Relaxed crystal structures

Nb6AsS7 (P-6), relaxed in r2SCAN:
{"group": "P-6", "cell": {"a": 9.632, "c": 3.462}, "sites": [["Nb", "3j", 0.4803, 0.1103, 0], ["Nb", "3k", 0.5102, 0.8825, 0.5], ["S", "3j", 0.3491, 0.2964, 0], ["S", "3k", 0.6556, 0.7141, 0.5], ["S", "1c", "1/3", "2/3", 0], ["As", "1f", "2/3", "1/3", 0.5]]}

HfNb5S8 (Pm), relaxed in r2SCAN:
{"group": "Pm", "cell": {"a": 9.675, "b": 3.415, "c": 9.863, "beta": 121.08}, "sites": [["Hf", "1a", 0.488, 0, 0.12], ["Nb", "1a", 0.8944, 0, 0.3705], ["Nb", "1a", 0.6347, 0, 0.5144], ["Nb", "1b", 0.5166, 0.5, 0.8652], ["Nb", "1b", 0.1177, 0.5, 0.6195], ["Nb", "1b", 0.383, 0.5, 0.4849], ["S", "1a", 0.3486, 0, 0.2896], ["S", "1a", 0.7063, 0, 0.0537], ["S", "1a", 0.9494, 0, 0.6457], ["S", "1a", 0.3381, 0, 0.6566], ["S", "1b", 0.6664, 0.5, 0.709], ["S", "1b", 0.2973, 0.5, 0.932], ["S", "1b", 0.0614, 0.5, 0.3422], ["S", "1b", 0.6724, 0.5, 0.3343]]}

Nb6AsSeS6 (P-6), relaxed in r2SCAN:
{"group": "P-6", "cell": {"a": 9.71, "c": 3.494}, "sites": [["Nb", "3j", 0.4852, 0.1112, 0], ["Nb", "3k", 0.5209, 0.8923, 0.5], ["S", "3j", 0.3473, 0.2889, 0], ["S", "3k", 0.6495, 0.707, 0.5], ["Se", "1c", "1/3", "2/3", 0], ["As", "1f", "2/3", "1/3", 0.5]]}

Ta2Nb4SbS7 (Pm), relaxed in r2SCAN:
{"group": "Pm", "cell": {"a": 9.981, "b": 3.406, "c": 9.904, "beta": 120.27}, "sites": [["Ta", "1a", 0.467, 0, 0.098], ["Nb", "1a", 0.9167, 0, 0.3751], ["Nb", "1a", 0.6332, 0, 0.5476], ["Ta", "1b", 0.5045, 0.5, 0.8872], ["Nb", "1b", 0.1214, 0.5, 0.6255], ["Nb", "1b", 0.3857, 0.5, 0.4994], ["S", "1a", 0.3691, 0, 0.3107], ["S", "1a", 0.6927, 0, 0.0559], ["S", "1a", 0.9518, 0, 0.6433], ["S", "1a", 0.3383, 0, 0.6721], ["S", "1b", 0.6549, 0.5, 0.7358], ["S", "1b", 0.2792, 0.5, 0.9354], ["S", "1b", 0.0805, 0.5, 0.3522], ["Sb", "1b", 0.6746, 0.5, 0.3427]]}

GeNb5WSeS6 (Pm), relaxed in r2SCAN:
{"group": "Pm", "cell": {"a": 9.715, "b": 3.463, "c": 9.581, "beta": 119.29}, "sites": [["W", "1a", 0.48, 0, 0.105], ["Nb", "1a", 0.8856, 0, 0.369], ["Nb", "1a", 0.6182, 0, 0.5084], ["Nb", "1b", 0.5116, 0.5, 0.8912], ["Nb", "1b", 0.0983, 0.5, 0.6207], ["Nb", "1b", 0.3649, 0.5, 0.4688], ["S", "1a", 0.3468, 0, 0.2776], ["S", "1a", 0.7026, 0, 0.0559], ["S", "1a", 0.933, 0, 0.6482], ["Se", "1a", 0.3249, 0, 0.661], ["S", "1b", 0.6398, 0.5, 0.7026], ["S", "1b", 0.289, 0.5, 0.9453], ["S", "1b", 0.0542, 0.5, 0.3416], ["Ge", "1b", 0.6618, 0.5, 0.3253]]}

HfNb3S6 (P6322), relaxed in r2SCAN:
{"group": "P6_322", "cell": {"a": 5.801, "c": 12.9}, "sites": [["Hf", "2c", "1/3", "2/3", 0.25], ["Nb", "2a", 0, 0, 0], ["Nb", "4f", "1/3", "2/3", 0.9983], ["S", "12i", 0.3324, 0.0003, 0.123]]}

Nb6AsSeS6 (Pm), relaxed in r2SCAN:
{"group": "Pm", "cell": {"a": 9.651, "b": 3.468, "c": 9.777, "beta": 120.69}, "sites": [["Nb", "1a", 0.481, 0, 0.108], ["Nb", "1a", 0.883, 0, 0.3733], ["Nb", "1a", 0.6242, 0, 0.5205], ["Nb", "1b", 0.5108, 0.5, 0.8842], ["Nb", "1b", 0.114, 0.5, 0.6311], ["Nb", "1b", 0.3666, 0.5, 0.4949], ["Se", "1a", 0.3253, 0, 0.2818], ["S", "1a", 0.7051, 0, 0.0557], ["S", "1a", 0.9426, 0, 0.6511], ["S", "1a", 0.3309, 0, 0.6696], ["S", "1b", 0.6531, 0.5, 0.7149], ["S", "1b", 0.2862, 0.5, 0.9399], ["S", "1b", 0.0524, 0.5, 0.3514], ["As", "1b", 0.6594, 0.5, 0.3346]]}

Nb6AsSeS6 (Pm), relaxed in r2SCAN:
{"group": "Pm", "cell": {"a": 5.907, "b": 3.336, "c": 12.978, "beta": 88.56}, "sites": [["Nb", "1a", 0, 0, 0], ["Nb", "1b", 0.4882, 0.5, 0.0007], ["Nb", "1a", 0.0185, 0, 0.5028], ["Nb", "1b", 0.5164, 0.5, 0.4999], ["Nb", "1a", 0.0148, 0, 0.2529], ["Nb", "1b", 0.4951, 0.5, 0.7479], ["S", "1a", 0.3239, 0, 0.1206], ["As", "1b", 0.8099, 0.5, 0.1321], ["S", "1a", 0.3265, 0, 0.8749], ["Se", "1b", 0.8379, 0.5, 0.8695], ["S", "1a", 0.6909, 0, 0.3823], ["S", "1b", 0.1949, 0.5, 0.3765], ["S", "1a", 0.6821, 0, 0.625], ["S", "1b", 0.1779, 0.5, 0.6218]]}
